Relaxed surfaces of La3Mg3HfTaO12 (Ia-3)

Miller indices refer to the conventional cell with roughly a = 12.9 Å. A slab's termination, or an adsorbate's site, needn't be the most stable one. Unless it was free, the lattice is the bulk crystal's, which may come from another functional.

A (201) slab (16 Hf, 48 La, 48 Mg, 192 O and 16 Ta atoms), relaxed in r2SCAN with the first 140 atoms held:
320
Lattice="12.9479 0 0 0 28.9523 0 0 0 28.4229" pbc="T T F"
O 1.371 10.532 11.917
O 6.113 14.248 11.919
O 11.577 25.008 11.917
O 6.835 28.725 11.919
Mg 3.237 4.342 12.04
O 4.538 5.786 11.965
Mg 9.711 18.818 12.04
O 8.41 20.263 11.965
La 9.711 4.363 12.05
La 3.237 18.839 12.05
O 12.235 3.898 12.221
O 0.713 18.374 12.221
O 11.012 6.432 12.287
O 1.936 20.908 12.287
O 9.086 1.961 12.382
O 3.862 16.437 12.382
La 6.474 2.181 12.744
O 3.862 2.603 12.703
O 10.07 11.522 12.71
La 6.474 16.658 12.744
O 9.086 17.08 12.703
O 2.878 25.999 12.71
O 2.878 0.058 12.818
Mg 0 2.171 12.764
Hf 0 5.79 12.764
Hf 6.474 5.79 12.764
O 9.086 8.978 12.824
Mg 0 9.41 12.763
La 6.474 9.399 12.784
La 1.596 13.029 12.764
Mg 4.855 13.029 12.764
La 8.07 13.029 12.764
Mg 11.329 13.029 12.764
O 10.07 14.535 12.818
Mg 0 16.647 12.764
Hf 0 20.267 12.764
Hf 6.474 20.267 12.764
O 3.862 23.454 12.824
Mg 0 23.886 12.763
La 6.474 23.876 12.784
Mg 1.619 27.505 12.764
La 4.878 27.505 12.764
Mg 8.093 27.505 12.764
La 11.352 27.505 12.764
O 3.862 9.62 13.146
O 9.086 24.097 13.146
O 1.936 5.149 13.24
O 11.012 19.625 13.24
O 0.713 7.683 13.307
O 12.235 22.159 13.307
La 3.237 7.218 13.478
Mg 9.711 7.239 13.488
Mg 3.237 21.715 13.488
La 9.711 21.694 13.478
O 11.577 1.049 13.61
O 8.41 5.794 13.563
O 6.113 11.809 13.609
O 1.371 15.525 13.61
O 4.538 20.271 13.563
O 6.835 26.285 13.609
O 3.596 13.976 13.936
O 9.352 28.452 13.936
O 5.761 7.36 13.952
O 7.187 21.836 13.952
Ta 3.237 1.448 14.211
Ta 9.711 1.448 14.211
O 1.371 2.167 14.17
O 6.113 4.287 14.176
O 12.587 13.084 14.247
Ta 3.237 15.924 14.211
Ta 9.711 15.924 14.211
O 11.577 16.644 14.17
O 6.835 18.763 14.176
O 0.361 27.561 14.247
O 5.103 0.728 14.253
O 7.845 15.204 14.253
O 10.07 3.396 14.487
O 12.235 10.011 14.471
O 2.878 17.872 14.487
O 0.713 24.487 14.471
O 7.845 1.846 14.812
O 12.587 5.563 14.814
O 5.103 16.322 14.812
O 0.361 20.039 14.814
Mg 3.237 10.133 14.935
La 9.711 10.153 14.945
O 1.936 11.577 14.86
La 3.237 24.63 14.945
Mg 9.711 24.609 14.935
O 11.012 26.053 14.86
O 7.187 9.688 15.116
O 5.761 24.164 15.116
O 8.41 12.223 15.183
O 4.538 26.699 15.183
O 10.336 7.751 15.277
O 2.612 22.227 15.277
O 3.596 2.837 15.605
La 0 7.972 15.639
O 2.612 8.394 15.599
O 9.352 17.313 15.605
La 0 22.448 15.639
O 10.336 22.87 15.599
O 2.612 0.292 15.719
La 0 0.714 15.679
Mg 6.474 0.724 15.659
La 1.596 4.343 15.659
Mg 4.855 4.343 15.659
La 8.07 4.343 15.659
Mg 11.329 4.343 15.659
O 3.596 5.849 15.713
Mg 6.474 7.962 15.66
Hf 0 11.581 15.659
Hf 6.474 11.581 15.659
O 10.336 14.768 15.719
La 0 15.19 15.679
Mg 6.474 15.2 15.659
Mg 1.619 18.819 15.659
La 4.878 18.819 15.659
Mg 8.093 18.819 15.659
La 11.352 18.819 15.659
O 9.352 20.325 15.713
Mg 6.474 22.438 15.66
Hf 0 26.057 15.659
Hf 6.474 26.057 15.659
O 10.336 0.935 16.041
O 2.612 15.411 16.041
O 4.538 10.939 16.135
O 8.41 25.415 16.135
O 5.761 13.474 16.202
O 7.187 27.95 16.202
La 3.237 13.008 16.373
Mg 9.711 13.029 16.383
Mg 3.237 27.505 16.383
La 9.711 27.485 16.373
O 12.587 3.123 16.504
O 7.845 6.84 16.506
O 11.012 11.585 16.458
O 0.361 17.599 16.504
O 5.103 21.316 16.506
O 1.936 26.061 16.458
O 1.391 3.83 7.847
O 4.519 3.678 8.454
Ta 2.878 4.467 8.676
O 0.85 12.879 8.718
O 12.134 27.377 8.717
O 2.932 6.346 8.839
O 9.96 21.036 8.791
O 0.164 8.559 9.147
O 6.428 20.162 9.147
O 12.846 23.002 9.149
O 6.455 5.884 9.172
O 5.767 12.708 9.187
La 3.239 12.95 9.246
O 11.048 14.339 9.174
O 7.134 27.167 9.201
O 1.966 28.817 9.24
La 9.718 27.387 9.272
Mg 9.785 12.942 9.423
Mg 3.169 27.355 9.417
O 8.477 0.529 9.538
O 2.61 10.634 9.528
O 10.358 25.124 9.53
O 4.432 15.016 9.555
Mg 6.179 3.937 9.686
La 0.052 10.71 9.692
La 8.205 21.542 9.75
Mg 11.414 21.788 9.738
La 12.883 25.137 9.709
Mg 1.517 7.358 9.826
O 10.381 11.194 9.766
Mg 6.382 18.382 9.822
O 2.54 25.637 9.759
La 12.706 3.627 9.881
La 4.946 7.272 9.941
Hf 0.038 28.679 9.943
Hf 6.611 0.037 9.981
Mg 8.045 6.782 10.002
Mg 6.34 11.13 10.022
Hf 12.919 14.201 9.955
Hf 6.331 14.535 9.971
O 2.039 17.41 10.024
La 12.936 18.177 9.98
Mg 4.958 21.251 9.996
Mg 6.608 25.558 10.01
O 10.679 3.005 10.074
O 9.622 5.735 10.087
La 11.221 7.318 10.078
O 9.143 8.63 10.085
O 7.04 16.48 10.137
O 3.389 20.165 10.12
La 1.753 21.774 10.08
O 3.807 23.098 10.081
O 5.812 1.928 10.305
O 8.315 13.852 10.256
O 4.577 28.341 10.281
O 2.47 3.788 10.38
O 10.545 18.015 10.449
La 3.19 1.366 10.565
Mg 9.806 1.42 10.608
O 5.121 9.742 10.614
Mg 3.058 15.921 10.597
La 9.869 15.958 10.58
O 7.855 24.24 10.632
O 0.328 6.008 10.678
O 1.93 14.315 10.746
O 12.648 20.488 10.696
O 11.051 28.862 10.712
O 0.602 1.568 10.92
O 12.389 15.929 10.998
O 2.849 8.181 11.066
O 10.171 22.672 11.117
Ta 9.671 10.086 11.225
Ta 3.277 24.544 11.229
O 5.126 25.441 11.237
Ta 3.19 10.108 11.274
O 7.808 10.955 11.255
O 12.559 12.852 11.305
Ta 9.747 24.532 11.271
O 0.39 27.367 11.312
O 11.525 9.412 11.404
O 1.43 23.865 11.412
O 7.067 4.223 11.534
O 6.821 7.37 11.456
O 6.089 21.802 11.486
O 3.656 12.078 11.57
O 5.77 18.618 11.644
O 9.325 26.598 11.56
O 10.073 5.252 16.847
O 2.857 19.691 16.893
O 12.534 24.499 16.929
O 12.149 27.669 16.881
O 5.132 7.979 17.027
O 0.668 13.197 16.991
O 7.871 22.461 17.028
O 6.085 4.466 17.126
Ta 9.681 7.215 17.09
O 0.359 10.105 17.074
O 6.864 18.901 17.13
Ta 3.26 21.795 17.133
Ta 3.265 7.205 17.152
O 11.575 20.924 17.242
Ta 9.746 21.784 17.16
O 1.399 6.56 17.291
O 3.694 23.633 17.338
O 9.364 9.171 17.384
O 5.986 1.324 17.536
O 11.556 7.563 17.641
O 7.025 15.685 17.621
Mg 9.699 1.604 17.743
O 8.404 3.021 17.74
La 3.292 1.437 17.836
O 6.864 11.414 17.794
Mg 3.244 15.999 17.775
La 9.68 16.044 17.806
O 4.582 17.37 17.78
O 1.388 22.078 17.799
O 6.136 25.814 17.752
O 4.02 28.265 18.027
O 1.908 3.552 18.116
O 9.053 13.549 18.1
O 11.035 18.044 18.129
O 12.2 15.547 18.195
O 0.601 0.995 18.279
O 10.194 23.304 18.323
La 4.899 9.943 18.42
O 3.839 14.205 18.445
Hf 0.111 17.413 18.446
Mg 0.126 20.804 18.441
La 8.067 24.434 18.38
Mg 11.445 24.971 18.439
O 8.926 28.866 18.364
Hf 12.855 2.976 18.455
Hf 6.454 3.141 18.493
O 3.018 8.641 18.45
La 11.422 9.811 18.545
Hf 6.51 17.607 18.515
La 6.186 28.046 18.52
O 4.034 6.1 18.58
Mg 1.519 9.741 18.589
Mg 8.052 9.976 18.596
O 2.746 11.488 18.607
O 9.856 26.219 18.635
La 6.576 6.599 18.694
La 6.493 13.6 18.679
O 8.988 20.716 18.66
La 6.376 21.123 18.685
Mg 4.882 24.512 18.715
La 1.713 24.854 18.668
Mg 0.015 6.748 18.783
O 10.954 2.5 18.883
O 9.104 6.759 18.89
Mg 0.016 13.853 18.912
O 1.956 16.832 18.896
O 3.895 21.168 18.89
Mg 12.625 28.028 18.866
Mg 3.351 4.419 19.021
Mg 9.613 18.998 19.001
O 4.559 2.973 19.242
La 9.784 4.508 19.206
O 12.34 4.862 19.16
O 8.449 17.497 19.178
La 3.235 18.956 19.168
O 0.664 19.198 19.249
O 6.662 8.83 19.27
O 6.323 23.29 19.273
O 12.841 26.092 19.276
O 0.145 8.702 19.512
O 9.422 10.934 19.638
O 3.484 25.37 19.625
O 7.3 4.512 19.7
Ta 9.58 12.782 19.743
Ta 3.122 12.966 19.678
O 5.671 18.931 19.716
Ta 9.519 27.736 19.718
O 11.363 13.212 19.898
O 1.507 13.608 20.273
O 11.131 28.409 20.256
O 4.751 12.525 20.419
O 7.894 27.458 20.537
O 8.161 13.549 20.602

A (110) slab (16 Hf, 48 La, 48 Mg, 192 O and 16 Ta atoms), relaxed in r2SCAN with the first 168 atoms held:
320
Lattice="11.2132 0 0 -3.7377 21.1438 0 0 0 33.9004" pbc="T T F"
O 6.837 8.033 12.347
O -0.638 18.605 12.347
O -1.321 7.868 12.398
O 2.417 18.44 12.398
O 8.836 1.843 12.535
O 1.36 12.415 12.535
O 4.235 3.437 12.647
O 7.973 14.009 12.647
Mg 8.41 0 13.063
La 6.528 2.661 13.063
Mg 4.672 5.286 13.063
La 2.79 7.947 13.063
Mg 0.934 10.572 13.063
La -0.947 13.233 13.063
Mg -2.804 15.858 13.063
La 6.528 18.519 13.063
O 6.561 5.082 13.479
O -0.914 15.654 13.479
O 6.53 0.213 13.59
O -0.945 10.785 13.59
O 0.497 1.225 13.728
O 4.235 11.797 13.728
O 1.36 4.161 13.778
O 5.098 14.733 13.778
La 2.79 1.973 14.191
La 10.266 3.295 14.223
O 9.213 5.641 14.238
Mg -0.934 7.268 14.208
Mg 6.541 8.59 14.207
La 6.528 12.545 14.191
La 2.79 13.866 14.223
O 1.738 16.213 14.238
Mg 2.804 17.84 14.208
Mg -0.934 19.162 14.207
O 7.699 10.174 14.286
O 0.223 20.746 14.286
O 3.514 6.009 14.474
O 2 9.785 14.487
O 7.252 16.581 14.474
O 5.738 20.357 14.487
O 4.652 8.848 14.592
O -2.823 19.42 14.592
O 0.945 6.918 14.655
O 4.683 17.49 14.655
O 7.973 3.267 15.103
O 0.497 13.839 15.103
O 5.098 1.925 15.164
O 8.836 12.497 15.164
Hf 0 0 15.352
Ta 5.607 0 15.352
Ta 1.869 5.286 15.352
Hf 7.475 5.286 15.352
Ta -1.869 10.572 15.352
Hf 3.738 10.572 15.352
Hf 0 15.858 15.352
Ta 5.607 15.858 15.352
O -1.36 8.647 15.539
O 2.378 19.219 15.539
O 6.978 7.305 15.6
O -0.497 17.877 15.6
O 2.793 3.654 16.048
O 6.53 14.226 16.048
O 10.299 1.724 16.111
O 2.823 12.296 16.111
O 1.738 0.787 16.216
O 0.223 4.563 16.229
O 5.475 11.358 16.216
O 3.961 15.134 16.229
O 7.252 0.398 16.417
O -0.223 10.97 16.417
Mg 8.41 1.982 16.496
Mg 4.672 3.303 16.496
O 5.738 4.931 16.465
La 4.685 7.277 16.48
La 0.947 8.599 16.512
Mg 0.934 12.554 16.496
Mg 8.41 13.875 16.496
O -1.738 15.502 16.465
La -2.79 17.849 16.48
La 4.685 19.171 16.512
O 2.378 6.411 16.925
O 6.115 16.983 16.925
O 3.24 9.347 16.976
O 6.978 19.919 16.976
O 8.421 10.359 17.113
O 0.945 20.931 17.113
O 8.39 5.49 17.224
O 0.914 16.062 17.224
Mg 2.804 0 17.64
La 0.947 2.625 17.64
Mg -0.934 5.285 17.64
La 8.423 7.911 17.64
Mg 6.541 10.571 17.64
La 4.685 13.197 17.64
Mg 2.804 15.857 17.64
La 0.947 18.483 17.64
O -0.497 7.135 18.056
O 3.24 17.707 18.056
O 6.115 8.729 18.168
O -1.36 19.301 18.168
O 5.059 2.704 18.305
O 8.796 13.275 18.305
O 8.114 2.538 18.356
O 0.638 13.11 18.356
La 6.528 0.652 18.801
La 6.528 4.616 18.769
Mg 2.804 5.947 18.784
O 0.914 9.449 18.816
Mg 2.804 9.911 18.785
La -0.947 11.223 18.801
La -0.947 15.188 18.769
Mg 6.541 16.519 18.784
O 4.652 20.021 18.816
Mg 6.541 20.483 18.785
O 4.683 6.51 18.864
O -2.793 17.082 18.864
O 2.417 1.267 19.065
O -0.638 3.953 19.052
O 6.155 11.839 19.065
O 3.099 14.525 19.052
O 10.575 1.228 19.233
O 2.417 4.08 19.17
O 3.099 11.8 19.233
O 6.155 14.652 19.17
O 7.252 6.808 19.741
O 9.475 9.071 19.68
O -0.223 17.379 19.741
O 2 19.643 19.68
Hf 3.738 2.643 19.929
Ta 9.344 2.643 19.929
Hf 0 7.929 19.929
Ta 5.607 7.929 19.929
Ta 1.869 13.215 19.929
Hf 7.475 13.215 19.929
Ta -1.869 18.501 19.929
Hf 3.738 18.501 19.929
O 3.961 9.05 20.117
O 7.699 19.622 20.117
O 1.738 6.787 20.178
O 5.475 17.359 20.178
O 8.114 4.058 20.625
O 0.638 14.63 20.625
O 5.059 1.206 20.689
O 8.796 11.778 20.689
O 8.114 1.333 20.807
O 5.059 4.019 20.794
O 0.638 11.905 20.807
O -2.417 14.591 20.794
O -0.914 6.409 21.043
O 6.53 9.348 20.994
O 2.823 16.981 21.043
O -0.945 19.92 20.994
La 0.947 0.67 21.09
La 0.947 4.634 21.058
Mg 8.41 5.946 21.073
Mg 8.41 9.911 21.074
La 4.685 11.242 21.09
La 4.685 15.206 21.058
Mg 0.934 16.518 21.073
Mg 0.934 20.483 21.074
O 10.575 2.748 21.503
O 3.099 13.319 21.503
O 2.417 2.582 21.553
O 6.155 13.154 21.553
O 5.098 7.129 21.691
O -2.378 17.701 21.691
O 0.497 8.723 21.802
O 4.235 19.295 21.802
O 8.196 5.564 8.021
O 0.721 16.136 8.021
O 0.669 0.346 8.234
O 0.896 4.986 8.211
O 4.407 10.918 8.234
O 4.633 15.558 8.211
Mg 10.138 5.178 8.536
Mg 2.663 15.75 8.536
La 8.301 7.645 8.63
La 0.826 18.216 8.63
La 0.964 2.7 8.741
La 4.702 13.272 8.741
Mg 2.406 0.016 8.874
Mg 6.144 10.588 8.874
O 3.197 1.705 9.061
O 9.935 3.381 9.095
O 6.935 12.277 9.061
O 2.46 13.953 9.095
O 4.366 7.802 9.244
O 1.377 8.03 9.197
O -3.11 18.374 9.244
O 5.115 18.602 9.197
Mg 6.746 4.715 9.331
Mg -0.729 15.287 9.331
La 2.645 5.984 9.419
La 6.383 16.556 9.419
La 2.806 9.893 9.535
La 6.544 20.465 9.535
O 4.847 4.189 9.599
O 8.584 14.761 9.599
O 8.538 1.108 9.751
O 6.857 9.136 9.836
O 1.062 11.68 9.751
O -0.618 19.708 9.836
Mg 6.744 0.61 9.855
O 9.892 6.579 9.919
O -1.331 9.365 9.905
Mg -0.732 11.182 9.855
O 2.416 17.151 9.919
O 2.407 19.937 9.905
O 6.816 6.512 10.153
O -0.659 17.084 10.153
Hf 3.92 2.766 10.631
O 2.133 3.825 10.565
Hf 7.657 13.338 10.631
O 5.871 14.397 10.565
O -0.161 1.575 10.695
Ta 9.346 2.604 10.724
Hf 0.051 7.943 10.732
O 3.576 12.147 10.695
Ta 1.87 13.175 10.724
Hf 3.789 18.515 10.732
Ta 5.489 7.856 10.769
Ta -1.986 18.428 10.769
O 7.725 3.767 10.854
O 0.249 14.339 10.854
O 5.571 1.501 11.059
O -1.904 12.073 11.059
O 1.333 6.49 11.505
O 4.365 9.365 11.466
O 5.071 17.062 11.505
O -3.11 19.937 11.466
O 4.342 6.631 11.731
O 1.299 9.29 11.697
O 8.08 17.203 11.731
O 5.036 19.862 11.697
La 8.348 9.906 11.839
La 0.872 20.478 11.839
Mg 0.987 0.657 11.932
O 10.264 4.073 11.911
Mg 0.949 4.624 11.881
La 8.442 5.927 11.914
Mg 4.724 11.229 11.932
O 2.788 14.645 11.911
Mg 4.687 15.196 11.881
La 0.966 16.499 11.914
O 2.887 1.081 11.966
O 6.625 11.653 11.966
La 2.822 7.957 21.998
La 6.56 18.529 21.998
La 6.512 2.609 22.17
Mg 4.806 5.294 22.191
Mg 0.864 10.563 22.165
La -0.963 13.181 22.17
Mg -2.669 15.866 22.191
Mg 4.601 21.134 22.165
O 2.764 10.31 22.616
O 6.502 20.882 22.616
O 2.896 5.54 22.745
O 6.634 16.112 22.745
O 7.911 6.585 22.823
O 0.436 17.157 22.823
O 8.853 9.49 22.97
O 1.377 20.062 22.97
Mg 2.772 1.939 23.343
Mg 6.51 12.511 23.343
O 1.681 0.335 23.444
Mg 10.201 3.313 23.416
La -0.959 7.364 23.418
O 5.418 10.907 23.444
Mg 2.726 13.885 23.416
La 2.779 17.936 23.418
O 0.315 4.788 23.504
La 6.564 8.665 23.516
O 4.052 15.36 23.504
La -0.911 19.236 23.516
O 7.329 0.797 23.615
O -0.147 11.369 23.615
O 4.664 1.71 23.745
O 5.708 4.453 23.738
O 8.402 12.282 23.745
O -1.768 15.025 23.738
O 8.296 3.525 24.04
O 0.821 14.097 24.04
Ta 1.991 5.235 24.339
O 4.191 8.533 24.327
Ta 5.729 15.807 24.339
O -3.285 19.105 24.327
Hf 7.642 5.481 24.407
Hf 3.63 10.538 24.351
Hf 0.166 16.053 24.407
Hf 7.368 21.11 24.351
Ta 5.479 0.012 24.625
O 10.554 1.866 24.637
O 2.467 3.366 24.642
O 1.352 7.085 24.558
Ta 9.217 10.584 24.625
O 3.078 12.438 24.637
O 6.205 13.938 24.642
O 5.09 17.657 24.558
O 9.333 6.081 25.075
O 1.858 16.653 25.075
O -0.741 9.22 25.205
O 2.997 19.791 25.205
O 6.369 6.767 25.251
O 7.623 9.978 25.278
O -1.106 17.339 25.251
O 0.148 20.549 25.278
La 4.668 3.337 25.437
Mg 4.52 7.011 25.419
La 8.406 13.909 25.437
Mg -2.956 17.583 25.419
La 8.37 1.596 25.493
La 0.895 12.167 25.493
Mg 1.034 8.677 25.568
Mg 4.771 19.249 25.568
O 3.364 5.541 25.727
O 7.101 16.113 25.727
O 2.172 10.153 25.766
O 5.909 20.725 25.766
O 6.028 1.447 25.977
O -1.448 12.019 25.977

A (210) slab (16 Hf, 48 La, 48 Mg, 192 O and 16 Ta atoms), relaxed in r2SCAN with the first 126 atoms held:
320
Lattice="12.9479 0 0 0 28.9523 0 0 0 27.2209" pbc="T T F"
O 1.936 9.162 11.585
O 4.538 23.638 11.585
Mg 0 2.896 11.667
La 6.474 2.875 11.657
O 11.577 4.301 11.671
La 0 17.351 11.657
Mg 6.474 17.372 11.667
O 7.845 18.777 11.671
O 7.187 0.543 11.946
O 3.862 2.513 11.878
O 12.235 15.019 11.946
O 2.612 16.99 11.878
O 5.103 4.944 11.992
O 1.371 19.42 11.992
O 12.235 1.189 12.268
O 6.113 13.064 12.335
O 7.187 15.665 12.268
O 0.361 27.54 12.335
Mg 3.237 0.724 12.39
La 9.711 0.714 12.411
Ta 3.237 4.343 12.391
Ta 9.711 4.343 12.391
Mg 3.237 7.962 12.391
La 9.711 7.972 12.371
O 6.113 10.098 12.447
La 1.596 11.581 12.391
Mg 4.855 11.581 12.391
La 8.07 11.581 12.391
Mg 11.329 11.581 12.391
Mg 3.237 15.2 12.39
La 9.711 15.19 12.411
Ta 3.237 18.819 12.391
Ta 9.711 18.819 12.391
Mg 3.237 22.438 12.391
La 9.711 22.448 12.371
O 0.361 24.574 12.447
Mg 1.619 26.057 12.391
La 4.878 26.057 12.391
Mg 8.093 26.057 12.391
La 11.352 26.057 12.391
O 7.187 7.497 12.513
O 12.235 21.973 12.513
O 1.371 3.742 12.789
O 12.235 8.143 12.836
O 5.103 18.218 12.789
O 7.187 22.619 12.836
O 2.612 6.172 12.904
O 3.862 20.648 12.904
O 7.845 4.385 13.11
La 0 5.811 13.124
Mg 6.474 5.79 13.114
O 11.577 18.861 13.11
Mg 0 20.266 13.114
La 6.474 20.287 13.124
O 1.936 14 13.196
O 4.538 28.476 13.196
O 10.07 10.409 13.338
O 9.352 24.885 13.338
O 10.336 5.851 13.546
O 9.086 20.327 13.546
O 12.587 12.426 13.61
O 6.835 26.902 13.61
Hf 0 0 13.838
Hf 6.474 0 13.838
O 1.936 0.799 13.834
O 10.07 2.949 13.78
O 8.41 13.677 13.842
Hf 0 14.476 13.838
Hf 6.474 14.476 13.838
O 4.538 15.275 13.834
O 9.352 17.426 13.78
O 11.012 28.153 13.842
O 3.596 11.527 13.897
O 2.878 26.003 13.897
O 6.113 2.05 14.066
O 3.862 8.625 14.13
O 0.361 16.526 14.066
O 2.612 23.101 14.13
O 3.596 4.068 14.339
O 2.878 18.544 14.339
O 8.41 0.476 14.48
O 11.012 14.953 14.48
Mg 0 8.686 14.562
La 6.474 8.666 14.552
O 1.371 10.091 14.566
La 0 23.142 14.552
Mg 6.474 23.162 14.562
O 5.103 24.568 14.566
O 5.761 6.333 14.841
O 9.086 8.304 14.773
O 0.713 20.809 14.841
O 10.336 22.78 14.773
O 7.845 10.734 14.887
O 11.577 25.21 14.887
O 12.587 4.378 15.23
O 0.713 6.979 15.164
O 6.835 18.854 15.23
O 5.761 21.455 15.164
O 12.587 1.412 15.342
La 1.596 2.895 15.286
Mg 4.855 2.895 15.286
La 8.07 2.895 15.286
Mg 11.329 2.895 15.286
La 3.237 6.504 15.306
Mg 9.711 6.515 15.285
Ta 3.237 10.133 15.286
Ta 9.711 10.133 15.286
La 3.237 13.762 15.266
Mg 9.711 13.752 15.286
O 6.835 15.889 15.342
Mg 1.619 17.371 15.286
La 4.878 17.371 15.286
Mg 8.093 17.371 15.286
La 11.352 17.371 15.286
La 3.237 20.98 15.306
Mg 9.711 20.991 15.285
Ta 3.237 24.609 15.286
Ta 9.711 24.609 15.286
La 3.237 28.239 15.266
Mg 9.711 28.228 15.286
O 5.761 13.288 15.408
O 0.713 27.764 15.408
O 11.577 9.532 15.684
O 0.713 13.933 15.731
O 7.845 24.008 15.684
O 5.761 28.41 15.731
O 12.803 1.124 7.897
O 8.202 2.172 7.889
O 11.168 16.724 7.852
O 1.838 18.085 8.038
O 4.61 3.634 8.088
O 0.372 4.915 8.221
Hf 6.699 17.696 8.175
Hf 6.509 2.956 8.315
Hf 12.886 17.461 8.307
O 6.096 19.443 8.306
O 3.8 0.055 8.361
Hf 12.709 3.019 8.352
O 2.483 11.588 8.361
O 2.79 14.591 8.357
O 4.045 26.021 8.431
O 9.537 7.119 8.574
O 9.903 21.63 8.578
O 8.456 17.946 8.685
O 3.028 7.089 8.771
O 3.448 21.592 8.812
O 10.935 3.472 8.902
O 10.117 11.173 8.892
La 0.051 11.406 8.871
O 5.104 12.947 8.856
O 9.223 25.591 8.935
La 6.407 25.921 8.853
O 1.451 27.344 8.892
Mg 6.308 11.476 9.017
Mg 0.158 25.983 9.001
O 0.681 9.311 9.087
O 5.816 23.737 9.092
O 11.525 13.476 9.185
O 7.85 27.9 9.171
Mg 9.562 2.14 9.256
Mg 9.607 9.045 9.3
Mg 9.855 16.622 9.257
Mg 9.78 23.626 9.318
La 3.304 2.118 9.379
Mg 1.626 5.866 9.376
La 11.274 5.941 9.414
La 3.199 9.268 9.411
O 5.59 9.835 9.397
Ta 3.162 13.02 9.383
La 3.097 16.576 9.397
La 3.27 23.9 9.444
O 0.847 24.319 9.4
Ta 3.318 27.551 9.427
O 7.001 4.36 9.55
La 4.786 5.859 9.547
Mg 8.166 6.038 9.48
La 1.698 20.404 9.546
Mg 4.827 20.446 9.499
Mg 11.277 20.541 9.48
La 8.202 20.559 9.471
O 12.754 21.668 9.546
O 6.683 7.179 9.56
Ta 9.777 12.887 9.633
O 12.412 18.845 9.565
Ta 9.617 27.353 9.649
O 5.841 1.72 9.691
O 9.083 14.795 9.729
O 0.595 16.201 9.672
O 5.898 16.808 9.679
O 11.572 26.881 9.772
La 0.089 0.063 9.94
O 10.21 0.286 9.854
O 7.792 12.422 9.87
O 0.775 2.49 9.968
Mg 12.897 14.417 10.191
Mg 6.51 28.901 10.186
O 1.303 13.056 10.251
La 6.307 14.35 10.304
O 5.211 27.476 10.326
O 11.039 8.35 10.407
O 8.393 22.778 10.417
O 2.825 4.649 10.502
O 3.699 19.096 10.505
O 2.587 0.107 10.677
O 0.333 6.657 10.661
O 3.99 14.675 10.697
O 6.179 21.114 10.72
O 8.39 9.487 10.847
Hf 0.021 8.666 10.932
Hf 6.428 8.663 10.864
Hf 0.045 23.168 10.858
Hf 6.438 23.196 10.932
O 11.01 23.928 10.88
O 9.341 5.721 11.048
O 4.531 7.906 11.03
O 3.567 11.798 10.955
O 10.085 20.19 11.04
O 2.961 26.113 10.983
O 12.575 10.805 11.141
O 1.917 22.37 11.062
O 9.081 2.782 11.245
O 10.299 17.263 11.213
O 6.861 25.231 11.175
O 10.048 12.767 11.499
O 9.373 27.193 11.514
O 10.248 11.974 15.794
O 9.182 26.43 15.803
O 5.097 10.26 16.098
Mg 6.533 11.581 16.07
La 12.915 11.593 16.129
La 6.529 26.123 16.09
Mg 12.898 26.084 16.052
O 8.442 5.279 16.152
O 11.008 19.87 16.205
O 1.369 24.671 16.159
O 3.599 1.654 16.27
O 2.875 16.171 16.261
O 2.589 11.713 16.429
O 3.874 26.088 16.471
O 6.045 3.681 16.589
O 2.891 8.716 16.583
O 0.474 18.246 16.582
O 3.529 23.133 16.645
O 11.09 6.557 16.673
O 8.339 21.048 16.686
O 10.12 2.969 16.792
O 1.968 4.812 16.803
Hf 0.068 5.809 16.811
Hf 6.507 5.85 16.76
O 9.315 17.502 16.782
O 4.492 19.337 16.793
Hf 6.405 20.287 16.795
Hf 12.936 20.267 16.805
O 6.937 7.792 16.918
O 9.235 14.506 17.145
O 12.627 22.352 17.103
O 10.225 28.887 17.176
O 9.407 9.913 17.28
O 10.02 24.367 17.303
Mg 6.617 0.013 17.431
O 7.885 1.503 17.43
La 6.597 14.439 17.397
Mg 12.775 14.485 17.404
O 11.572 16.068 17.384
La 12.826 28.913 17.4
O 4.568 6.17 17.508
O 7.384 12.442 17.621
O 1.954 20.747 17.558
O 12.127 26.767 17.735
O 11.732 12.983 17.94
Mg 10.998 22.843 17.902
O 7.641 27.404 17.907
O 0.586 7.368 18.037
La 11.497 8.56 17.963
O 0.137 10.251 17.972
O 5.863 21.861 18.032
La 7.861 23.062 17.978
O 6.324 24.727 17.994
O 2.789 28.4 18.048
Ta 3.41 1.356 18.106
Ta 9.769 1.719 18.086
O 1.452 1.871 18.095
Mg 3.405 4.767 18.056
Mg 1.699 9.111 18.107
La 9.686 12.156 18.093
O 3.655 13.994 18.068
Ta 3.051 15.853 18.098
Ta 9.647 16.201 18.057
O 4.981 16.45 18.073
Mg 3.068 19.244 18.064
La 1.71 23.205 18.054
Mg 4.798 23.606 18.106
La 9.727 26.72 18.085
O 12.189 4.634 18.328
La 9.713 5.326 18.319
Mg 8.165 8.615 18.269
La 4.985 8.859 18.289
Mg 3.109 11.956 18.264
O 7.225 19.141 18.336
La 9.665 19.72 18.345
Mg 3.317 26.46 18.269
O 5.196 0.833 18.531
O 1.234 15.384 18.495
O 7.227 5.13 18.611
O 12.232 19.635 18.628
Mg 12.88 2.951 18.701
Mg 6.518 17.453 18.708
O 11.567 1.529 18.834
La 6.539 3.054 18.816
O 7.867 16.088 18.82
O 3.865 3.083 18.882
O 9.615 7.454 18.932
La 12.883 17.479 18.858
O 2.56 17.6 18.906
O 3.177 10.205 18.978
O 9.793 21.883 18.979
O 3.193 24.638 18.961
O 6.751 9.49 19.191
O 9.015 2.778 19.421
O 10.435 17.28 19.402
